Relaxed surfaces of Ba3InScO5Cu2Te2 (Cmmm)

Miller indices refer to the conventional cell with roughly a = 6.0 Å, b = 29.3 Å, c = 6.0 Å. A slab's termination, or an adsorbate's site, needn't be the most stable one. Unless it was free, the lattice is the bulk crystal's, which may come from another functional.

A (010) slab (6 Ba, 4 Cu, 2 In, 10 O, 2 Sc and 4 Te atoms), relaxed in r2SCAN with the first 12 atoms held:
28
Lattice="6.0219 0 0 0 6.0219 0 0 0 30.4078" pbc="T T F"
Ba 3.011 0 12.824
Ba 0 3.011 12.825
O 1.535 1.535 14.501
O 4.487 1.535 14.501
O 1.535 4.487 14.501
O 4.487 4.487 14.501
In 0 0 14.707
Sc 3.011 3.011 14.791
O 0 0 16.766
Ba 3.011 0 16.766
Ba 0 3.011 16.766
O 3.011 3.011 16.766
Te 0 3.011 7.665
Cu 1.226 1.785 9.57
Cu 4.795 1.785 9.57
Cu 1.226 4.237 9.57
Cu 4.795 4.237 9.57
Te 0 0 10.987
Te 3.011 3.011 10.982
Sc 3.011 3.011 18.685
In 0 0 18.911
O 1.559 1.559 19.026
O 4.463 1.559 19.026
O 1.559 4.463 19.026
O 4.463 4.463 19.026
Ba 3.011 0 20.658
Ba 0 3.011 20.658
Te 0 0 22.22

A (010) slab (6 Ba, 4 Cu, 2 In, 10 O, 2 Sc and 4 Te atoms), relaxed in r2SCAN:
28
Lattice="6.0219 0 0 0 6.0219 0 0 0 30.4027" pbc="T T F"
Cu 4.514 1.53 8.648
Cu 4.514 4.492 8.648
Te 0.349 3.011 9.015
Te 2.751 0 9.257
Ba 5.983 0 11.26
Ba 3.026 3.011 11.274
O 1.465 1.536 12.934
O 4.539 1.537 12.945
O 1.465 4.485 12.934
O 4.539 4.485 12.945
In 2.996 0 13.136
Sc 0.003 3.011 13.233
O 2.991 0 15.201
Ba 6.01 0 15.201
O 0.004 3.011 15.201
Ba 3.009 3.011 15.201
Sc 0.003 3.011 17.169
In 2.996 0 17.266
O 1.465 1.536 17.469
O 4.539 1.537 17.458
O 1.465 4.485 17.469
O 4.539 4.485 17.458
Ba 5.983 0 19.142
Ba 3.026 3.011 19.129
Te 2.751 0 21.145
Te 0.349 3.011 21.388
Cu 4.514 1.53 21.754
Cu 4.514 4.492 21.754

A (010) slab (6 Ba, 4 Cu, 2 In, 10 O, 2 Sc and 4 Te atoms), relaxed in r2SCAN with the first 8 atoms held:
28
Lattice="6.0219 0 0 0 6.0219 0 0 0 28.6082" pbc="T T F"
Ba 3.011 0 12.824
Ba 0 3.011 12.825
O 1.535 1.535 14.501
O 4.487 1.535 14.501
O 1.535 4.487 14.501
O 4.487 4.487 14.501
In 0 0 14.707
Sc 3.011 3.011 14.791
Te 3.011 0 7.948
Te 0 3.011 7.947
Cu 1.52 1.521 9.442
Cu 4.502 1.521 9.442
Cu 1.52 4.501 9.442
Cu 4.502 4.501 9.442
Te 0 0 11.085
Te 3.011 3.011 11.096
Ba 3.011 0 16.657
Ba 0 3.011 16.658
O 3.011 3.011 16.748
O 0 0 16.824
Sc 3.011 3.011 18.688
In 0 0 18.924
O 1.571 1.571 19.094
O 4.451 1.571 19.094
O 1.571 4.45 19.094
O 4.451 4.45 19.094
Ba 3.011 0 20.614
Ba 0 3.011 20.617

A (151) slab (18 Ba, 12 Cu, 6 In, 30 O, 6 Sc and 12 Te atoms), relaxed in r2SCAN with the first 30 atoms held:
84
Lattice="8.5162 0 0 2.1291 18.071 0 0 0 26.1226" pbc="T T F"
Ba 4.258 16.817 11.341
Ba 8.516 16.817 11.341
O 4.217 13.732 11.727
O 8.557 13.733 11.727
In 6.387 13.899 11.849
Sc 2.129 13.967 11.898
Cu 4.266 7.15 12.207
Cu 8.509 7.159 12.195
Ba 4.258 11.123 12.459
Ba 8.516 11.124 12.46
O 4.258 0.6 12.642
O 8.516 0.552 12.708
Te 4.258 4.636 13
Te 8.516 4.64 13.003
Te 2.129 8.414 13.12
Te 6.387 8.419 13.123
O 2.129 15.563 13.061
O 6.387 15.563 13.061
O 2.129 12.503 13.414
O 6.387 12.454 13.481
Ba 2.129 1.931 13.663
Ba 6.387 1.931 13.663
Cu 2.137 5.896 13.928
Cu 6.379 5.905 13.915
Sc 2.129 17.158 14.225
In 6.387 17.226 14.274
O 4.217 17.393 14.395
O 8.557 17.393 14.395
Ba 4.258 14.308 14.782
Ba 8.516 14.308 14.782
O 4.479 16.283 8.172
In 2.066 16.362 8.334
Ba 2.073 1.24 8.366
O 8.383 16.136 8.361
Sc 6.42 16.387 8.638
Ba 8.56 13.632 9.03
Ba 4.204 13.708 8.994
O 8.74 2.953 9.249
O 4.053 2.922 9.314
Cu 4.274 9.582 9.44
Cu 8.5 9.596 9.441
Te 4.296 7.103 9.481
Te 8.484 7.113 9.468
Te 2.137 10.931 9.45
Te 6.378 10.991 9.473
Ba 6.382 4.042 9.56
O 2.338 17.867 9.747
O 6.276 17.927 9.785
O 6.361 14.874 9.929
O 2.137 14.852 9.994
Ba 2.138 4.424 10.199
Cu 2.129 8.279 10.464
Cu 6.391 8.305 10.498
Sc 4.286 1.573 10.793
In 8.474 1.59 10.827
O 2.165 1.726 11.031
O 6.344 1.851 11.016
O 8.472 11.204 15.106
O 4.294 11.331 15.092
In 2.086 11.464 15.295
Sc 6.415 11.483 15.33
Cu 8.517 4.751 15.63
Cu 4.256 4.775 15.654
Ba 4.268 8.634 15.923
O 2.137 16.273 16.128
O 6.361 16.254 16.194
O 6.277 13.2 16.337
O 2.337 13.258 16.376
Te 6.413 5.94 16.649
Te 2.102 5.953 16.646
Ba 8.509 9.012 16.561
Te 4.248 2.082 16.658
Te 8.524 2.107 16.664
Cu 2.135 3.474 16.682
Cu 6.379 3.457 16.682
O 6.183 10.134 16.808
O 2.352 10.102 16.873
Ba 4.205 17.418 17.128
Ba 8.558 17.495 17.092
Sc 6.42 14.74 17.485
Ba 4.201 11.816 17.757
In 2.065 14.764 17.788
O 8.383 14.99 17.762
O 4.479 14.843 17.95

A (131) slab (18 Ba, 12 Cu, 6 In, 30 O, 6 Sc and 12 Te atoms), relaxed in r2SCAN with the first 38 atoms held:
84
Lattice="8.5162 0 0 -2.129 15.9385 0 0 0 28.0405" pbc="T T F"
Ba 0 13.18 11.801
Ba 4.258 13.181 11.802
Sc 0 3.516 12.222
In 4.258 3.592 12.255
O 2.088 3.781 12.338
O 6.428 3.781 12.338
Cu 0.008 9.246 12.413
Cu 4.25 9.252 12.399
O 6.387 14.733 12.436
O 2.129 14.7 12.511
Te 2.129 10.683 13.033
Te 6.387 10.678 13.031
Ba 2.129 0.853 13.381
Ba 6.387 0.853 13.381
Te 0 6.962 13.729
Te 4.258 6.967 13.731
O 0 2.945 14.251
O 4.258 2.912 14.326
Cu 2.121 8.399 14.349
Cu 6.395 8.393 14.363
O 0.041 13.863 14.424
O 4.217 13.863 14.424
Sc 2.129 14.129 14.54
In 6.387 14.053 14.507
Ba 2.129 4.465 14.961
Ba 6.387 4.464 14.96
O 0 0 15.332
O 4.258 0 15.332
Ba 0 11.474 15.703
Ba 4.258 11.473 15.702
Sc 4.258 1.809 16.123
In 0 1.886 16.157
O 2.17 2.075 16.239
O 6.346 2.075 16.239
Cu -0.008 7.546 16.3
Cu 4.266 7.54 16.314
O 2.129 13.027 16.337
O 6.387 12.994 16.412
Ba -0.015 15.201 7.957
Ba 4.273 15.204 7.956
O 0 0.51 8.644
O 4.257 0.599 8.606
Te 2.131 12.593 8.903
Te 6.386 12.572 8.87
Cu 0 11.178 9.164
Cu 4.258 11.171 9.166
Te 0 8.733 9.709
Te 4.258 8.724 9.707
Ba 2.186 2.54 9.833
Ba 6.33 2.543 9.834
O 4.259 4.452 10.324
O -0.001 4.481 10.431
Cu 2.132 10.098 10.443
Cu 6.384 10.114 10.423
O -0.047 15.624 10.495
O 4.305 15.625 10.495
In 2.129 15.702 10.609
Sc 6.387 15.815 10.643
Ba 2.108 6.164 10.921
Ba 6.408 6.167 10.922
O 4.258 1.647 11.506
O 0 1.677 11.465
Te 2.127 9.017 17.009
Te 6.389 9.007 17.006
Ba 0.047 15.013 17.293
Ba 4.211 15.013 17.292
Cu 2.121 6.59 17.577
Cu 6.395 6.581 17.576
Te 0.002 5.224 17.809
Te 4.256 5.257 17.821
O 4.258 1.369 18.171
O 0 1.367 18.27
O -0.029 12.234 18.271
O 4.287 12.233 18.27
Sc 6.387 12.512 18.319
In 2.129 12.408 18.364
Ba 2.164 2.721 18.879
Ba 6.353 2.722 18.879
O 2.129 14.401 18.888
O 6.386 14.372 18.885
Sc 0 0.109 19.822
In 4.259 0.151 20.016
O 2.013 0.47 20.114
O 6.503 0.471 20.115

A (111) slab (18 Ba, 12 Cu, 6 In, 30 O, 6 Sc and 12 Te atoms), relaxed in r2SCAN with the first 30 atoms held:
84
Lattice="8.5162 0 0 2.1291 14.7571 0 0 0 28.4407" pbc="T T F"
Ba 4.258 14.45 12.114
Ba 8.516 14.45 12.114
O 4.258 1.94 12.4
O 8.516 1.928 12.481
Ba 2.129 3.593 12.682
Ba 6.387 3.594 12.682
Cu 4.25 6.919 13.159
Cu 8.524 6.917 13.175
Te 2.129 8.466 13.393
Te 6.387 8.461 13.392
O 4.217 11.902 13.894
O 8.557 11.902 13.894
In 6.387 12.106 13.923
Sc 2.129 12.189 13.935
O 2.129 14.143 14.22
O 6.387 14.143 14.22
Sc 8.516 1.34 14.505
In 4.258 1.423 14.517
O 2.088 1.627 14.547
O 6.428 1.627 14.547
Te 4.258 5.067 15.049
Te 8.516 5.062 15.048
Cu 2.121 6.612 15.266
Cu 6.395 6.61 15.281
Ba 4.258 9.935 15.758
Ba 8.516 9.935 15.758
O 2.129 11.6 15.96
O 6.387 11.589 16.041
Ba 4.258 13.836 16.327
Ba 8.516 13.836 16.327
O 8.693 2.564 8.322
Ba 6.389 3.715 8.302
Ba 2.049 0.354 8.371
O 4.127 2.613 8.404
Ba 2.148 4.125 8.513
Te 6.393 9.333 8.896
Te 2.126 9.369 8.881
Cu 4.255 8.047 9.472
Cu 8.526 8.036 9.48
O 4.297 12.653 9.549
In 2.093 12.565 9.814
O 8.466 12.583 9.851
Sc 6.427 12.703 9.88
O 2.311 14.64 10.125
O 6.248 14.674 10.062
Sc 4.285 1.883 10.298
In 8.471 1.949 10.333
O 2.17 2.19 10.397
O 6.339 2.289 10.387
Te 4.292 5.783 10.698
Te 8.488 5.768 10.704
Cu 2.136 7.458 10.846
Cu 6.389 7.517 10.858
Ba 4.248 10.527 11.518
Ba 8.52 10.506 11.547
O 6.339 12.198 11.767
O 2.159 12.129 11.881
O 8.547 1.399 16.559
O 4.21 1.331 16.675
Ba 2.122 3.001 16.923
Ba 6.387 3.021 16.897
Cu 8.518 5.993 17.587
Cu 4.264 6.089 17.589
Te 2.08 7.759 17.739
Te 6.442 7.754 17.737
O 4.298 11.33 18.04
O 8.469 11.247 18.057
In 2.085 11.58 18.107
Sc 6.413 11.641 18.141
O 2.315 13.647 18.319
O 6.246 13.607 18.375
Sc 4.296 0.817 18.562
O 6.335 0.945 18.592
In 8.482 0.966 18.628
O 2.175 0.875 18.893
Cu 2.126 5.493 18.963
Cu 6.394 5.494 18.963
Te 8.514 4.137 19.556
Te 4.26 4.232 19.556
Ba 4.277 9.388 19.924
O 6.25 10.914 20.037
Ba 8.519 9.825 20.143
O 2.312 10.963 20.119
Ba 4.18 13.165 20.073
